Relaxed structures from a DFT study of these cases:
- bis(2,4-dimethylpentadienyl)ruthenium adsorbed on a full inhibitor layer of bis(dimethylamino)dimethylsilane (bound by SiMe2(NMe2)2 + H* → SiC4H12N* + C2H7N; 2.1 per nm²) on amorphous SiO2 with 4.1 OH per nm²
- the reaction O-H* + Ru(dmpd)2 → O-Ru(dmpd)* + Hdmpd (Ru(dmpd)2 = bis(2,4-dimethylpentadienyl)ruthenium) at a full inhibitor layer of bis(dimethylamino)dimethylsilane (bound by SiMe2(NMe2)2 + H* → SiC4H12N* + C2H7N; 2.1 per nm²) on amorphous SiO2 with 4.1 OH per nm²
- the reaction O-[C4H12NSi]* + Ru(dmpd)2 → O-Ru(dmpd)* + [C4H12NSi]dmpd (Ru(dmpd)2 = bis(2,4-dimethylpentadienyl)ruthenium) at a full inhibitor layer of bis(dimethylamino)dimethylsilane (bound by SiMe2(NMe2)2 + H* → SiC4H12N* + C2H7N; 2.1 per nm²) on amorphous SiO2 with 4.1 OH per nm²
- bis(2,4-dimethylpentadienyl)ruthenium adsorbed on a full inhibitor layer of bis(dimethylamino)dimethylsilane (bound by SiMe2(NMe2)2 + H* → SiC4H12N* + C2H7N; 2.1 per nm²), less one molecule per cell, on amorphous SiO2 with 4.1 OH per nm²
- the reaction O-H* + Ru(dmpd)2 → O-Ru(dmpd)* + Hdmpd (Ru(dmpd)2 = bis(2,4-dimethylpentadienyl)ruthenium) at a full inhibitor layer of bis(dimethylamino)dimethylsilane (bound by SiMe2(NMe2)2 + H* → SiC4H12N* + C2H7N; 2.1 per nm²), less one molecule per cell, on amorphous SiO2 with 4.1 OH per nm²
- the reaction O-[C4H12NSi]* + Ru(dmpd)2 → O-Ru(dmpd)* + [C4H12NSi]dmpd (Ru(dmpd)2 = bis(2,4-dimethylpentadienyl)ruthenium) at a full inhibitor layer of bis(dimethylamino)dimethylsilane (bound by SiMe2(NMe2)2 + H* → SiC4H12N* + C2H7N; 2.1 per nm²), less one molecule per cell, on amorphous SiO2 with 4.1 OH per nm²

They can include metastable forms and reference structures, such as a clean host or a free molecule. Learned potentials proposed many of the starting structures, and made any amorphous part.

A slab (C15H44N2O60RuSi31), relaxed in r2SCAN+rVV10 with the first 34 atoms held:
153
Lattice="12.0481 0 0 -0.1842 12.0409 0 0 0 30" pbc="T T F"
H 6.495 8.504 6
H 1.397 2.37 6.221
H 5.891 4.253 6.189
H 11.44 11.547 6.235
O 0.269 11.591 6.618
O 0.771 2.226 6.933
O 8.161 3.645 7.092
H 10.633 4.226 7.212
Si 6.606 3.958 7.436
Si 6.571 8.685 7.449
Si 0.771 0.764 7.654
O 7.192 10.182 7.744
H 2.94 4.14 7.884
Si 9.444 3.98 8.027
O 5.941 2.668 8.148
O 7.549 7.546 8.092
O 5.076 8.57 8.086
O 2.237 0.405 8.21
O 6.488 5.182 8.481
O 9.145 0.083 8.704
O 11.695 0.874 8.784
O 9.067 5.368 8.81
O 3.884 10.753 8.875
O 9.703 2.679 8.951
Si 7.654 6.183 8.968
Si 7.948 10.878 9.001
Si 3.326 0.06 9.346
Si 10.2 1.178 9.301
Si 4.285 9.267 9.312
O 8.806 9.659 9.647
O 2.968 8.441 9.835
O 6.863 11.426 10.101
O 5.329 9.28 10.562
O 2.308 11.819 10.685
Si 3.017 4.295 9.334
O 3 5.889 9.486
O 4.474 1.165 9.662
Si 5.369 2.515 9.668
O 4.391 3.749 9.99
O 1.811 3.582 10.15
O 7.31 6.46 10.521
Si 2.841 7.029 10.588
O 6.554 2.632 10.791
O 10.342 1.069 10.896
Si 9.187 9.479 11.22
O 1.4 6.816 11.306
O 11.741 3.247 11.542
O 10.666 10.015 11.491
O 4.125 7.043 11.593
Si 1.308 3.308 11.669
O 9.003 7.967 11.74
Si 7.09 11.492 11.706
O 9.077 3.152 11.847
Si 10.494 2.302 11.932
Si 4.965 8.409 11.923
O 7.977 0.853 12.015
Si 7.611 2.415 12.004
Si 7.659 7.088 11.963
Si 2.001 0.29 12.136
O 8.143 10.344 12.11
O 1.977 1.924 12.22
O 0.31 11.825 12.324
O 6.401 7.969 12.52
O 1.688 4.585 12.628
O 5.841 11.38 12.725
Si 1.153 6.125 12.76
Si 11.433 10.599 12.79
O 3.994 9.267 12.882
O 7.945 5.956 13.058
O 0.305 9.357 13.272
O 2.727 11.61 13.268
O 10.783 1.774 13.407
O 11.69 6.136 13.358
O 7.098 2.751 13.501
H 9.342 3.878 13.577
H 5.12 5.563 13.626
O 1.927 7.16 13.767
O 10.39 11.202 13.884
Si 3.358 10.288 13.973
H 7.919 10.293 14.31
Si 1.137 8.483 14.352
Si 5.937 11.332 14.383
Si 10.349 0.674 14.528
H 4.912 4.026 14.456
O 9.335 4.241 14.473
Si 8.56 5.667 14.532
C 4.799 5.106 14.566
H 3.739 5.336 14.684
O 8.765 0.956 14.759
O 7.118 10.332 14.845
Si 7.427 1.866 14.864
Si 11.266 6.51 14.916
O 9.671 6.792 14.933
O 2.278 9.49 14.9
O 4.542 10.757 14.949
O 6.233 0.779 14.981
H 0.782 2.696 15.145
H 2.249 3.696 15.064
H 5.887 8.149 15.225
O 0.029 7.87 15.366
C 1.526 3.234 15.738
O 7.417 5.585 15.655
O 11.21 0.9 15.84
O 11.652 5.336 15.92
Si 5.778 5.811 15.973
H 7.569 3.712 16.124
C 5.538 7.639 16.126
O 7.374 2.766 16.19
H 2.059 2.487 16.332
H 4.481 7.882 16.263
H 4.334 3.408 16.588
H 8.52 11.076 16.695
Si 0.66 4.465 16.826
H 2.641 5.965 16.985
H 6.093 8.076 16.959
H 9.873 4.185 17.241
H 9.608 9.708 17.159
C 9.324 10.739 17.345
N 5.412 4.999 17.432
H 11.434 9.406 17.441
C 4.763 3.709 17.541
H 0.942 10.326 17.455
Ru 11.094 0.011 17.589
H 10.066 2.461 17.569
C 1.827 5.659 17.648
C -0.092 10.285 17.8
H 5.466 2.928 17.853
C 10.317 3.473 17.936
H 1.273 6.553 17.948
N 11.745 3.676 18.027
H 7.898 0.644 18.265
H 3.95 3.752 18.279
H 0.221 1.65 18.445
H 2.287 5.239 18.545
H 6.517 6.381 18.568
C 6.019 5.417 18.679
C 9.298 11.297 18.672
C 0.343 2.697 18.846
H 1.419 2.875 18.921
H 9.842 3.594 18.918
H 6.769 4.69 19.024
C 8.323 0.105 19.115
C 11.741 10.822 19.119
H 1.702 11.525 19.382
H 5.264 5.517 19.47
C 10.438 11.205 19.53
H 7.345 11.513 19.526
H 8.613 0.83 19.877
H 11.971 2.667 19.858
C 0.86 11.19 19.992
H 10.376 11.756 20.465
H 1.2 10.315 20.552
H 0.611 11.977 20.706
